Relaxed structures from a DFT study of an O vacancy near the interface of Al2O3 on As-terminated In0.5Ga0.5As(001)

They can include metastable forms and reference structures, such as a clean host or a free molecule. Learned potentials proposed many of the starting structures, and made any amorphous part.

A reaction's end (Al58As56Ga24H5In24O80, charge +1), relaxed in r2SCAN:
247
Lattice="11.849 0 0 0 11.7451 0 -0.5169 -0.4714 31.2563" pbc="T T T"
As 0.889 0.687 0.212
As 4.135 4.695 0.234
As 7.976 2.062 0.261
As 8.109 7.729 0.258
As 10.632 4.797 0.423
H 5.247 5.709 0.452
As 0.655 6.467 0.549
As 3.439 9.298 0.625
As 9.597 9.681 0.649
In 11.79 2.71 1.569
In 5.766 8.699 1.562
Ga 2.619 11.418 1.591
In 5.712 2.893 1.691
Ga 8.521 -0.02 1.76
Ga 2.615 5.679 1.936
Ga 8.985 5.903 1.863
In 11.669 8.579 1.913
As 4.084 1.254 2.998
As 10.08 1.349 3.127
As 7.373 4.375 3.112
As 4.176 7.161 3.199
As 7.244 10.137 3.21
As 1.407 4.063 3.305
As 1.383 10.097 3.311
As 10.112 7.241 3.521
Ga 8.677 2.792 4.579
In 5.635 11.624 4.633
Ga 2.839 2.669 4.673
In 5.704 5.673 4.694
Ga 2.793 8.604 4.681
In 11.576 11.575 4.679
In 11.704 5.596 4.773
Ga 8.633 8.705 4.772
As 1.418 1.241 6.13
As 7.308 1.316 6.07
As 4.108 10.116 6.144
As 4.162 4.149 6.157
As 10.011 4.183 6.16
As 1.439 7.139 6.159
As 7.28 7.172 6.165
As 10.027 10.128 6.202
In 5.756 2.721 7.642
In 11.666 2.724 7.582
Ga 2.784 5.65 7.578
Ga 8.665 5.696 7.606
In 11.652 8.602 7.613
In 5.699 8.651 7.618
Ga 2.745 11.54 7.636
Ga 8.651 11.606 7.583
As 10.05 1.273 9.042
As 1.402 4.217 9.042
As 4.126 7.119 9.04
As 4.134 1.261 9.104
As 7.324 4.228 9.101
As 10.032 7.149 9.09
As 1.391 10.066 9.105
As 7.307 10.128 9.057
Ga 8.721 2.739 10.504
Ga 2.767 2.775 10.513
In 11.624 5.634 10.525
Ga 2.77 8.551 10.512
Ga 8.649 8.652 10.522
In 11.615 11.549 10.535
In 5.692 5.687 10.552
In 5.738 11.547 10.584
As 1.366 1.335 11.941
As 7.369 1.312 12.004
As 10.067 4.138 12.023
As 1.393 7.083 11.975
As 7.28 7.173 11.999
As 4.166 9.983 11.973
As 9.996 10.115 12.014
As 4.117 4.214 12.052
Ga 2.768 -0.199 13.236
Ga 8.638 5.635 13.36
In 11.606 8.561 13.354
Ga 8.691 -0.121 13.528
In 5.808 2.788 13.48
Ga 2.708 5.649 13.517
In -0.172 2.72 13.566
In 5.736 8.593 13.589
As 1.309 10.194 14.645
As 4.205 1.138 14.695
As 10.027 7.034 14.774
As 7.318 4.324 15.001
As 3.991 7.157 15.018
As 7.385 10.135 14.999
As 10.104 1.292 15.13
As 1.421 4.138 15.112
Ga 2.665 8.919 16.197
Ga 2.907 2.434 16.28
Ga 8.882 8.599 16.278
In 11.533 5.666 16.411
In 5.579 11.451 16.415
Ga 8.705 2.882 16.481
In 5.507 5.603 16.498
In -0.178 11.347 16.477
As 0.702 7.884 17.439
As 7.045 7.478 17.573
As 2.04 0.493 17.748
As 4.57 3.462 17.724
H 8.409 0.273 17.799
As 7.293 1.308 17.778
As 10.627 9.371 17.907
As 3.683 10.362 17.923
As 9.978 4.497 18.182
H 1.117 7.648 18.877
Al 8.216 6.033 19.118
Al 3.038 4.041 19.388
O 1.451 4.782 19.72
O 0.045 2.103 19.759
O 9.751 -0.211 19.874
Al -0.137 3.894 19.867
Al 6.91 8.115 19.905
Al 1.564 1.145 20.046
O 6.921 9.848 20.057
Al 7.463 1.831 20.18
O 4.542 0.432 20.413
Al 10.46 1.235 20.419
O 2.761 2.526 20.436
O 9.103 2.457 20.407
O 8.627 7.512 20.357
O 3.891 5.242 20.481
Al 8.394 10.783 20.56
O 6.09 2.835 20.742
Al 5.657 5.708 20.666
Al 4.461 2.062 20.794
Al 5.706 10.997 20.765
H 8.247 4.746 20.942
Al 2.21 5.934 21.011
O 5.558 7.533 20.987
O 7.212 0.278 21.053
O 0.982 0.014 21.233
O 2.693 7.625 21.378
O 11.249 3.943 21.606
O 0.441 6.483 21.556
Al 9.796 8.176 21.58
O 8.779 4.806 21.768
O 11.471 8.931 21.822
O 9.025 9.79 21.903
Al 4.244 8.324 21.974
O 4.826 10.06 22.046
Al 9.466 3.108 22.103
O 10.503 1.395 22.182
O 6.274 5.166 22.331
Al 1.101 7.958 22.332
Al 0.55 10.486 22.294
O 4.368 2.759 22.501
Al 6.216 3.356 22.49
O 2.063 4.917 22.512
Al 0.23 5.112 22.63
O 7.828 2.506 22.689
Al 7.89 5.898 22.911
Al 2.79 3.425 22.975
O 9.277 7.143 22.968
O 1.856 9.532 22.992
Al -0.371 2.114 23.413
O 1.32 2.602 23.414
Al 9.6 10.473 23.405
Al 4.79 11.014 23.62
O 5.899 0.774 23.745
O 4.122 7.78 23.685
O 11.276 10.873 23.707
O 10.143 3.21 23.827
O 8.464 -0.106 24.036
Al 7.525 1.395 24.005
O 1.267 7.403 24.039
O 3.55 0.573 24.152
O 7.061 7.132 24.193
O 6.09 3.211 24.312
O -0.342 5.304 24.326
O 6.107 10.037 24.44
Al 4.673 1.974 24.487
O 8.271 4.969 24.452
Al 2.562 8.663 24.519
Al 8.784 7.58 24.649
O 3.297 3.372 24.731
O 9.007 9.32 24.665
Al 5.381 7.223 24.783
O 3.743 10.017 24.843
O 0.008 1.462 25.017
Al 9.965 4.528 25.015
Al 7.671 10.403 25.078
Al 6.672 4.634 25.163
Al -0.161 -0.22 25.327
Al 1.55 2.432 25.3
O 5.137 5.531 25.313
Al 0.855 6.226 25.3
Al 2.998 -0.259 25.684
O 7.926 1.666 25.787
Al 3.641 4.686 25.911
O 2.483 5.944 25.946
O 9.639 6.809 25.939
O 1.312 10.764 25.85
Al 5.265 9.852 26.045
O 2.475 1.322 26.337
O 4.977 1.958 26.296
O 0.987 3.692 26.326
O 5.29 8.098 26.326
O 2.234 8.478 26.288
O 10.314 0.076 26.444
O 9.847 3.55 26.507
Al 9.56 1.742 26.589
O 7.064 10.22 26.683
Al 6.594 2.312 26.788
O 6.817 4.078 26.796
O 0.317 6.773 26.896
O 4.375 11.118 26.912
O 11.123 9.258 27.224
Al 10.578 7.541 27.266
Al 1.121 9.574 27.298
O 3.549 3.872 27.51
Al 2.143 7.019 27.485
Al 3.528 2.047 27.59
Al 10.636 10.846 27.95
Al 1.104 3.656 28.052
Al 5.201 7.618 28.063
O 3.829 6.531 28.262
O 8.479 8.425 28.319
Al 7.711 9.979 28.322
O 0.487 11.138 28.325
O 9.409 1.932 28.37
O 6.929 1.993 28.448
Al 9.703 3.719 28.36
Al 6.76 4.855 28.384
O 6.593 6.593 28.425
O 1.77 8.479 28.634
O 1.881 2.136 28.671
O 1.682 5.308 28.738
O 9.068 11.099 28.71
Al 4.764 11.218 28.684
O 11.363 4.092 28.761
O 8.466 4.924 28.8
O 4.701 9.163 28.786
O 4.489 1.336 28.934
O 10.374 6.738 28.854
Al 3.615 4.908 29.034
Al 8.466 6.845 29.128
O 6.564 11.14 29.068
Al 8.035 0.79 29.227
O 2.987 11.051 29.227
O 5.453 4.095 29.269
Al 1.553 0.452 29.364
Al -0.07 5.722 29.416
Al 3.05 9.283 29.588
Al 5.709 2.351 29.733
H 9.533 9.412 30.483

A reaction's end (Al58As56Ga24H5In24O80, charge +1), relaxed in r2SCAN:
247
Lattice="11.849 0 0 0 11.7451 0 -0.5169 -0.4714 31.2563" pbc="T T T"
As 0.931 0.716 0.213
As 7.947 2.062 0.248
As 4.125 4.685 0.194
As 8.113 7.731 0.253
As 10.632 4.792 0.398
H 5.235 5.703 0.411
As 0.653 6.464 0.511
As 3.468 9.329 0.63
As 9.6 9.684 0.647
In 11.792 2.72 1.57
In 5.782 8.698 1.57
Ga 2.639 11.436 1.607
In 5.707 2.905 1.694
Ga 8.517 -0.021 1.759
Ga 2.612 5.675 1.91
Ga 8.993 5.905 1.853
In 11.678 8.574 1.901
As 4.093 1.265 3.02
As 10.078 1.352 3.123
As 7.375 4.384 3.115
As 4.174 7.154 3.186
As 7.25 10.14 3.221
As 1.407 4.075 3.305
As 1.387 10.098 3.31
As 10.118 7.243 3.519
Ga 8.676 2.794 4.585
Ga 2.834 2.679 4.685
In 5.699 5.676 4.699
Ga 2.796 8.597 4.682
In 5.643 11.623 4.651
In 11.575 11.575 4.68
In 11.704 5.601 4.783
Ga 8.639 8.706 4.78
As 1.412 1.245 6.139
As 7.313 1.318 6.089
As 4.158 4.155 6.174
As 10.011 4.184 6.171
As 1.442 7.138 6.175
As 7.274 7.179 6.174
As 4.116 10.104 6.154
As 10.029 10.132 6.215
In 11.661 2.725 7.605
Ga 2.779 5.647 7.607
Ga 8.658 5.7 7.613
In 11.653 8.605 7.627
Ga 2.746 11.531 7.635
Ga 8.656 11.608 7.609
In 5.75 2.719 7.657
In 5.703 8.648 7.655
As 4.13 1.244 9.112
As 10.049 1.276 9.079
As 1.396 4.209 9.079
As 7.315 4.235 9.112
As 4.117 7.117 9.079
As 10.029 7.148 9.098
As 1.394 10.069 9.117
As 7.32 10.128 9.096
Ga 2.759 2.736 10.536
Ga 8.708 2.758 10.526
Ga 2.753 8.553 10.547
In 11.609 5.641 10.551
In 5.678 5.67 10.587
Ga 8.674 8.651 10.559
In 5.736 11.547 10.614
In 11.634 11.552 10.561
As 1.371 1.315 12.01
As 7.356 1.337 12.027
As 1.356 7.096 12.015
As 7.282 7.166 12.013
As 4.159 9.983 12.005
As 10.061 4.142 12.059
As 4.104 4.163 12.072
As 10.053 10.104 12.058
Ga 2.773 11.515 13.318
Ga 8.634 5.646 13.392
Ga 8.74 -0.082 13.498
Ga 2.653 5.588 13.491
In -0.197 8.592 13.495
In -0.185 2.72 13.613
In 5.776 2.757 13.557
In 5.729 8.573 13.602
As 4.132 1.158 14.814
As 1.405 10.177 14.836
As 3.99 7.03 14.948
As 9.961 7.071 14.85
As 7.384 10.206 14.917
As 7.309 4.336 15.048
As 10.109 1.272 15.167
As 1.366 4.174 15.168
Ga 8.807 8.721 16.278
Ga 2.801 8.752 16.275
Ga 2.755 2.43 16.412
In 5.611 11.468 16.425
Ga 8.684 2.865 16.479
In 11.473 5.709 16.484
In 5.487 5.579 16.553
In -0.107 11.447 16.634
As 0.705 7.893 17.52
As 6.573 7.852 17.47
H 8.41 0.274 17.783
As 2.107 0.507 17.809
As 7.302 1.309 17.805
As 4.546 3.408 17.785
As 10.607 9.397 17.938
As 4.62 9.47 17.883
As 9.885 4.502 18.258
H 1.032 7.608 18.973
Al 2.979 3.983 19.404
O 9.661 -0.196 19.741
O 1.376 4.697 19.725
Al 7.065 8.004 19.792
Al -0.21 3.794 19.852
O 0.006 2.011 19.957
Al 8.416 5.71 19.965
H 4.716 7.911 19.987
Al 1.579 1.105 20.072
Al 7.476 1.799 20.218
O 6.973 9.719 20.164
O 4.595 0.436 20.283
O 8.74 7.51 20.39
Al 10.425 1.106 20.513
O 9.145 2.371 20.545
O 3.823 5.229 20.465
Al 8.387 10.751 20.533
O 2.736 2.54 20.619
Al 4.511 2.062 20.695
O 6.125 2.883 20.694
Al 5.555 5.755 20.689
Al 5.683 10.928 20.68
O 5.223 7.647 20.799
O 7.184 0.23 21.027
Al 2.119 5.864 20.994
O 1.196 -0.07 21.294
O 2.566 7.552 21.333
O 11.129 3.897 21.59
O 8.698 5.004 21.595
O 0.35 6.394 21.609
Al 9.874 8.269 21.642
O -0.268 8.936 21.831
O 9.167 9.898 21.868
Al 9.33 3.385 22.025
O 4.744 10.128 22.026
Al 3.806 8.582 22.124
O 10.533 0.769 22.288
O 6.201 5.255 22.338
Al 0.715 10.431 22.347
Al 1.049 7.845 22.366
O 4.416 2.727 22.454
Al 6.164 3.429 22.45
O 2.016 4.827 22.475
O 7.784 2.633 22.649
Al 0.203 4.981 22.636
Al 2.728 3.258 22.745
Al 7.907 5.966 22.911
O 2.101 9.398 22.899
O 9.305 7.204 22.969
Al 9.782 10.873 23.221
Al 11.416 1.901 23.34
O 1.224 2.53 23.298
Al 4.826 11.064 23.601
O 5.909 0.819 23.74
O 10.098 3.053 23.688
O 4.074 7.765 23.702
O -0.372 10.722 23.802
O 8.506 0.066 23.99
Al 7.502 1.523 23.994
O 3.551 0.573 24.12
O 1.199 7.433 24.1
O 7.092 7.154 24.174
O 6.085 3.243 24.287
O -0.39 5.22 24.315
Al 4.651 2.008 24.435
O 8.297 4.924 24.383
O 6.159 10.082 24.368
O 9.092 9.487 24.511
O 3.231 3.341 24.607
Al 8.83 7.764 24.606
Al 2.593 8.608 24.616
Al 5.396 7.235 24.749
O 3.781 10.013 24.834
Al 9.954 4.361 24.914
O 0.009 1.404 24.984
Al 7.751 10.498 24.957
Al 6.676 4.666 25.131
Al 1.537 2.422 25.213
O 5.122 5.541 25.264
Al 0.795 6.176 25.315
Al -0.103 -0.275 25.392
Al 3.044 -0.255 25.678
O 7.9 1.702 25.792
Al 3.599 4.667 25.802
O 2.454 5.938 25.904
O 9.593 6.998 25.934
O 1.389 10.74 25.908
Al 5.356 9.886 25.992
O 2.47 1.331 26.288
O 4.955 2.009 26.253
O 0.975 3.691 26.251
O 5.34 8.128 26.288
O 9.856 3.496 26.45
O 2.276 8.46 26.355
O 10.334 0.073 26.461
Al 9.532 1.702 26.595
O 7.149 10.268 26.588
Al 6.566 2.347 26.779
O 6.822 4.112 26.763
O 0.291 6.769 26.901
O 4.444 11.143 26.869
Al 10.565 7.596 27.261
O 11.16 9.289 27.258
O 3.52 3.892 27.438
Al 1.156 9.58 27.358
Al 3.512 2.07 27.542
Al 2.136 6.99 27.499
Al 1.107 3.678 27.983
Al 5.209 7.639 28.025
Al 10.65 10.865 27.983
O 3.844 6.54 28.229
Al 9.7 3.726 28.321
O 8.469 8.464 28.328
Al 7.729 10.02 28.253
O 0.498 11.17 28.343
O 9.391 1.947 28.364
O 6.912 2.032 28.439
Al 6.763 4.876 28.354
O 6.6 6.614 28.406
O 1.876 2.162 28.627
Al 4.77 11.232 28.643
O 11.363 4.119 28.692
O 1.684 5.334 28.683
O 1.771 8.463 28.678
O 9.073 11.129 28.716
O 8.471 4.936 28.762
O 10.356 6.769 28.842
O 4.711 9.175 28.763
O 4.472 1.355 28.892
Al 3.635 4.909 28.976
O 6.569 11.168 28.999
Al 8.458 6.873 29.105
Al 8.01 0.809 29.216
O 5.434 4.117 29.215
O 2.994 11.052 29.179
Al 1.576 0.483 29.355
Al -0.08 5.746 29.365
Al 3.074 9.288 29.589
Al 5.678 2.372 29.716
H 9.522 9.423 30.479

A reaction's end (Al58As56Ga24H5In24O80, charge +1), relaxed in r2SCAN:
247
Lattice="11.849 0 0 0 11.7451 0 -0.5169 -0.4714 31.2563" pbc="T T T"
As 0.942 0.725 0.217
As 7.954 2.082 0.247
As 4.136 4.694 0.192
As 8.118 7.722 0.257
As 10.633 4.784 0.396
H 5.245 5.71 0.422
As 0.652 6.458 0.513
As 3.477 9.327 0.611
As 9.6 9.68 0.655
In 11.796 2.719 1.578
In 5.789 8.695 1.565
Ga 2.647 11.43 1.601
In 5.715 2.903 1.689
Ga 8.52 -0.022 1.76
Ga 2.618 5.671 1.911
Ga 8.997 5.896 1.855
In 11.678 8.566 1.903
As 4.101 1.258 3.019
As 10.082 1.345 3.131
As 7.38 4.375 3.123
As 4.179 7.153 3.191
As 7.254 10.13 3.23
As 1.415 4.069 3.313
As 1.392 10.09 3.306
As 10.125 7.23 3.524
Ga 8.679 2.783 4.592
Ga 2.842 2.666 4.689
In 5.705 5.668 4.702
Ga 2.796 8.592 4.685
In 5.644 11.614 4.655
In 11.58 11.559 4.684
In 11.709 5.59 4.791
Ga 8.645 8.688 4.787
As 1.421 1.226 6.148
As 7.317 1.302 6.098
As 4.17 4.139 6.181
As 10.019 4.167 6.182
As 1.449 7.127 6.183
As 7.289 7.15 6.19
As 4.113 10.098 6.163
As 10.038 10.111 6.225
In 11.668 2.701 7.61
Ga 2.789 5.633 7.608
Ga 8.672 5.669 7.642
In 5.704 8.629 7.642
In 11.658 8.581 7.644
Ga 8.657 11.583 7.612
In 5.759 2.701 7.671
Ga 2.747 11.518 7.662
As 4.142 1.233 9.14
As 10.057 1.244 9.082
As 1.407 4.192 9.077
As 7.332 4.191 9.149
As 4.135 7.096 9.079
As 10.044 7.12 9.131
As 1.399 10.039 9.148
As 7.315 10.099 9.091
Ga 2.769 2.745 10.55
Ga 8.724 2.692 10.561
In 11.636 5.603 10.576
In 5.7 5.658 10.594
Ga 2.78 8.521 10.562
Ga 8.654 8.62 10.563
In 5.74 11.507 10.626
In 11.615 11.514 10.581
As 1.375 1.296 11.987
As 1.414 7.044 12.041
As 7.288 7.143 12.049
As 4.176 9.945 12.038
As 7.383 1.24 12.073
As 10.073 4.102 12.073
As 4.124 4.18 12.096
As 10.004 10.07 12.072
Ga 2.768 11.506 13.296
Ga 8.648 5.605 13.411
In 11.62 8.522 13.415
In 5.808 2.737 13.511
Ga 8.694 -0.205 13.622
In -0.171 2.672 13.611
Ga 2.733 5.607 13.591
In 5.747 8.547 13.661
As 1.313 10.157 14.721
As 4.206 1.101 14.755
As 10.045 6.991 14.836
As 7.309 4.281 15.028
As 4.025 7.107 15.12
As 7.392 10.038 15.134
As 10.113 1.24 15.19
As 1.423 4.088 15.167
Ga 2.89 2.38 16.34
Ga 2.673 8.877 16.267
Ga 8.88 8.465 16.419
Ga 8.694 2.847 16.497
In 11.54 5.614 16.475
In 5.577 11.422 16.482
In 5.561 5.552 16.601
In -0.189 11.292 16.566
As 0.725 7.82 17.507
H 8.386 0.284 17.806
As 2.03 0.466 17.824
As 7.28 1.321 17.819
As 4.53 3.406 17.819
As 7.315 7.096 17.808
As 10.654 9.3 18.003
As 3.679 10.336 17.992
As 9.995 4.415 18.231
H 1.164 7.583 18.939
Al 2.959 4.038 19.41
O 9.673 -0.174 19.716
O 1.373 4.756 19.716
Al 8.534 5.868 19.733
Al -0.162 3.792 19.843
O 0.058 2.003 19.946
H 6.632 5.472 19.86
Al 6.894 8.144 19.896
O 6.881 9.879 20
Al 1.626 1.099 20.144
Al 7.49 1.859 20.229
O 4.537 0.506 20.349
Al 10.442 1.124 20.495
O 9.175 2.403 20.513
O 3.772 5.258 20.512
Al 8.359 10.809 20.479
O 2.719 2.568 20.557
O 8.553 7.574 20.551
Al 4.498 2.15 20.682
O 6.123 2.914 20.693
Al 5.67 11.043 20.717
Al 5.41 5.808 20.88
O 7.192 0.296 21.042
Al 2.098 5.939 21.006
O 5.493 7.596 20.977
O 1.19 -0.053 21.336
O 8.656 5.078 21.435
O 2.65 7.608 21.379
O 11.13 3.983 21.549
O 0.385 6.494 21.569
Al 9.817 8.327 21.685
O 9.086 9.953 21.848
O -0.327 8.982 21.864
Al 9.327 3.475 21.954
Al 4.154 8.414 21.974
O 4.788 10.123 22.005
O 10.533 0.795 22.267
O 4.389 2.813 22.433
Al 6.171 3.439 22.445
O 6.212 5.253 22.395
Al 1.084 7.94 22.38
Al 0.651 10.478 22.403
O 1.972 4.857 22.468
O 7.8 2.672 22.609
Al 0.172 5.093 22.606
Al 2.715 3.325 22.808
Al 7.938 6.011 22.841
O 9.364 7.201 22.998
O 1.948 9.467 23.023
Al 9.738 10.916 23.203
Al 11.403 1.929 23.334
O 1.239 2.513 23.314
O 10.1 3.103 23.623
Al 4.806 11.067 23.586
O 5.894 0.851 23.683
O 4.144 7.798 23.666
O 11.406 10.796 23.831
O 8.485 0.104 23.992
Al 7.487 1.566 23.97
O 3.551 0.598 24.11
O 1.262 7.356 24.065
O 7.116 7.179 24.155
O 6.11 3.238 24.279
O 8.316 4.948 24.319
O -0.398 5.249 24.298
Al 4.652 2.021 24.431
O 6.153 10.123 24.371
Al 2.603 8.632 24.548
O 9.066 9.506 24.486
O 3.243 3.385 24.614
Al 8.835 7.779 24.612
Al 5.43 7.265 24.747
O 3.782 10.039 24.829
Al 9.956 4.38 24.874
O -0.053 1.476 25.014
Al 7.744 10.528 24.962
Al 6.702 4.694 25.084
Al 1.511 2.458 25.219
O 5.149 5.564 25.246
Al 0.838 6.141 25.306
Al -0.132 -0.219 25.406
Al 3.029 -0.229 25.662
O 7.9 1.736 25.776
Al 3.639 4.697 25.812
O 2.5 5.968 25.921
O 1.367 10.808 25.916
O 9.573 7.028 25.96
Al 5.342 9.919 25.988
O 4.959 2.038 26.245
O 0.984 3.764 26.233
O 2.467 1.375 26.268
O 5.349 8.157 26.284
O 2.256 8.503 26.303
O 9.86 3.525 26.417
O 10.31 0.088 26.476
Al 9.534 1.729 26.576
O 7.141 10.304 26.593
O 6.838 4.152 26.73
Al 6.573 2.387 26.763
O 0.316 6.773 26.88
O 4.427 11.181 26.863
Al 10.606 7.602 27.241
O 11.16 9.306 27.254
Al 1.154 9.615 27.327
O 3.529 3.918 27.441
Al 3.511 2.099 27.531
Al 2.16 7.042 27.464
Al 1.116 3.718 27.974
Al 5.226 7.673 28.022
Al 10.638 10.877 27.992
O 3.854 6.581 28.228
O 9.389 1.988 28.344
Al 9.706 3.763 28.286
Al 6.773 4.905 28.33
Al 7.711 10.067 28.265
O 0.484 11.192 28.349
O 6.913 2.083 28.429
O 6.61 6.639 28.393
O 8.431 8.514 28.379
O 1.865 2.187 28.608
O 1.789 8.503 28.642
Al 4.765 11.277 28.635
O 11.365 4.156 28.671
O 8.481 4.969 28.742
O 1.697 5.356 28.692
O 9.066 11.165 28.73
O 10.37 6.806 28.833
O 4.721 9.214 28.752
O 4.469 1.396 28.886
Al 3.638 4.949 28.973
O 6.559 11.227 28.996
Al 8.46 6.904 29.092
Al 8.012 0.857 29.204
O 5.442 4.16 29.204
O 2.995 11.088 29.181
Al 1.568 0.508 29.347
Al -0.069 5.776 29.358
Al 3.081 9.321 29.572
Al 5.677 2.415 29.706
H 9.517 9.422 30.486

A reaction's end (Al58As56Ga24H5In24O80, charge +1), relaxed in r2SCAN:
247
Lattice="11.849 0 0 0 11.7451 0 -0.5169 -0.4714 31.2563" pbc="T T T"
As 0.935 0.737 0.224
As 7.948 2.066 0.24
As 4.145 4.712 0.208
As 8.128 7.745 0.256
As 10.671 4.856 0.412
H 5.255 5.737 0.388
As 0.696 6.52 0.511
As 3.477 9.355 0.629
As 9.612 9.707 0.639
In 11.82 2.765 1.561
In 5.804 8.73 1.552
Ga 2.662 11.474 1.599
In 5.734 2.951 1.689
Ga 8.532 0.012 1.75
Ga 2.643 5.724 1.914
Ga 9.019 5.954 1.866
In 11.704 8.629 1.892
As 4.118 1.314 3.017
As 10.097 1.4 3.111
As 7.402 4.428 3.118
As 4.202 7.205 3.19
As 7.264 10.181 3.214
As 1.431 4.124 3.303
As 1.413 10.148 3.312
As 10.15 7.301 3.522
In 5.672 -0.066 4.643
Ga 8.707 2.845 4.58
Ga 2.865 2.737 4.678
In 5.733 5.733 4.697
Ga 2.826 8.654 4.681
In 11.603 11.639 4.671
In 11.737 5.658 4.779
Ga 8.667 8.768 4.772
As 1.436 1.315 6.135
As 7.339 1.377 6.088
As 4.183 4.221 6.174
As 10.039 4.246 6.167
As 1.471 7.2 6.176
As 7.303 7.244 6.171
As 4.144 10.168 6.154
As 10.054 10.201 6.211
Ga 8.686 -0.067 7.609
In 5.783 2.79 7.648
In 11.698 2.803 7.603
Ga 2.812 5.72 7.61
Ga 8.692 5.772 7.603
In 11.684 8.677 7.616
Ga 2.774 11.606 7.622
In 5.738 8.721 7.652
As 4.153 1.324 9.102
As 10.086 1.352 9.076
As 1.421 4.297 9.09
As 7.349 4.31 9.103
As 4.148 7.198 9.082
As 10.058 7.228 9.092
As 1.423 10.15 9.106
As 7.351 10.202 9.103
Ga 2.794 2.824 10.528
Ga 8.75 2.844 10.512
Ga 2.785 8.65 10.537
In 5.754 -0.116 10.6
In 11.668 -0.118 10.556
In 11.638 5.743 10.559
In 5.726 5.756 10.577
Ga 8.716 8.729 10.563
As 1.403 1.403 12.003
As 7.388 1.419 11.997
As 1.372 7.231 12.019
As 7.322 7.251 12.018
As 4.184 10.074 12.013
As 10.082 4.242 12.061
As 4.141 4.26 12.06
As 10.098 10.183 12.069
Ga 2.796 -0.132 13.317
Ga 2.694 5.723 13.442
Ga 8.671 5.748 13.418
Ga 8.753 -0.005 13.471
In 5.846 2.87 13.52
In -0.159 2.811 13.59
In -0.153 8.713 13.561
In 5.775 8.67 13.598
As 4.26 1.206 14.769
As 4.019 7.144 14.931
As 10.01 7.152 14.895
As 1.464 10.322 14.912
As 7.437 10.278 14.921
As 10.075 1.399 15.116
As 1.404 4.318 15.089
As 7.326 4.434 15.069
Ga 2.974 2.692 16.163
Ga 2.873 8.849 16.305
Ga 8.831 8.793 16.327
In 5.687 -0.222 16.452
Ga 8.69 2.965 16.515
In 5.526 5.734 16.549
In 11.519 5.78 16.541
In -0.216 -0.177 16.578
As 0.773 7.981 17.53
As 6.615 7.932 17.562
H 8.453 0.37 17.79
As 1.817 1.136 17.753
As 7.332 1.39 17.827
As 4.543 3.575 17.856
As 4.688 9.551 17.908
As 10.677 9.491 17.968
As 9.915 4.525 18.264
Al 2.404 3.275 18.92
H 1.105 7.72 18.986
H 4.06 4.889 19.519
O 1.373 4.538 19.662
O 9.617 -0.227 19.755
Al -0.27 3.727 19.898
Al 6.971 8.019 19.947
Al 8.408 5.719 19.982
O -0.033 1.937 20.099
O 6.952 9.757 20.145
O 4.576 0.445 20.239
Al 1.521 0.998 20.179
Al 7.466 1.81 20.267
O 4.019 5.306 20.433
O 8.712 7.512 20.417
Al 10.373 1.045 20.574
O 2.669 2.392 20.632
O 9.153 2.363 20.556
Al 8.349 10.743 20.576
Al 4.477 2.077 20.655
O 6.098 2.889 20.677
Al 5.645 10.928 20.659
Al 5.755 5.791 20.794
Al 2.202 5.756 20.89
O 7.153 0.238 21.044
O 5.595 7.559 21.086
O 1.117 -0.248 21.265
O 2.712 7.457 21.335
O 0.467 6.338 21.482
O 11.118 3.9 21.621
O 8.721 4.991 21.607
Al 9.846 8.235 21.672
O -0.291 8.815 21.839
O 9.145 9.87 21.892
Al 9.322 3.369 22.049
Al 4.189 8.304 21.971
O 4.742 10.061 21.984
O 10.493 0.706 22.332
Al 1.151 7.78 22.309
O 4.403 2.686 22.427
O 2.068 4.733 22.381
O 6.257 5.17 22.429
Al 0.636 10.311 22.395
Al 6.145 3.367 22.456
O 7.764 2.568 22.62
Al 0.262 4.994 22.593
Al 2.713 3.166 22.731
Al 7.933 5.92 22.951
O 9.306 7.167 23.002
O 1.965 9.332 22.987
O 1.212 2.452 23.297
Al 9.735 10.828 23.264
Al 11.391 1.851 23.358
Al 4.784 10.971 23.575
O 5.877 0.744 23.74
O 10.069 2.986 23.695
O 4.145 7.713 23.679
O 11.418 10.667 23.837
O 8.453 0.017 24.006
Al 7.461 1.483 23.996
O 1.286 7.213 24.014
O 3.519 0.512 24.098
O 7.116 7.082 24.239
O 6.094 3.151 24.296
O -0.369 5.143 24.277
Al 4.633 1.927 24.443
O 8.319 4.85 24.391
O 6.128 10.003 24.36
Al 2.606 8.522 24.525
O 9.057 9.446 24.544
O 3.227 3.281 24.595
Al 8.828 7.721 24.64
Al 5.414 7.172 24.772
O 3.759 9.956 24.827
Al 9.977 4.306 24.906
O -0.017 1.372 25.008
Al 7.701 10.448 24.965
Al 6.689 4.602 25.114
Al 1.526 2.379 25.208
O 5.135 5.469 25.26
Al 0.845 6.049 25.296
Al -0.127 -0.312 25.405
Al 3.018 -0.31 25.662
O 7.891 1.661 25.795
Al 3.626 4.594 25.799
O 2.501 5.876 25.922
O 9.598 6.93 25.947
O 1.364 10.727 25.934
Al 5.312 9.83 25.983
O 0.977 3.678 26.228
O 2.464 1.292 26.273
O 4.943 1.955 26.258
O 5.32 8.073 26.303
O 2.227 8.405 26.277
O 9.869 3.445 26.445
O 10.311 0.019 26.47
Al 9.522 1.653 26.593
O 7.098 10.234 26.596
Al 6.556 2.304 26.775
O 6.822 4.067 26.759
O 0.316 6.682 26.869
O 4.411 11.096 26.865
Al 10.614 7.514 27.233
O 11.153 9.223 27.242
Al 1.146 9.527 27.32
O 3.518 3.836 27.441
Al 3.497 2.018 27.538
Al 2.153 6.955 27.455
Al 1.102 3.641 27.971
Al 5.211 7.597 28.039
Al 10.623 10.793 27.98
O 3.84 6.504 28.236
Al 9.697 3.689 28.299
Al 7.689 9.993 28.259
O 9.377 1.913 28.363
O 6.899 1.995 28.435
Al 6.761 4.829 28.352
O 6.596 6.564 28.42
O 8.418 8.442 28.356
O 0.461 11.105 28.366
O 1.852 2.112 28.606
O 1.788 8.423 28.632
Al 4.752 11.198 28.637
O 11.356 4.077 28.689
O 1.684 5.272 28.695
O 9.049 11.091 28.712
O 8.472 4.896 28.761
O 10.364 6.733 28.828
O 4.707 9.14 28.767
O 4.455 1.317 28.897
Al 3.621 4.872 28.97
O 6.546 11.149 29.012
Al 8.455 6.842 29.092
Al 8.002 0.781 29.21
O 5.426 4.076 29.213
O 2.973 11.018 29.168
Al 1.548 0.437 29.338
Al -0.082 5.698 29.376
Al 3.063 9.256 29.571
Al 5.668 2.334 29.706
H 9.527 9.436 30.468
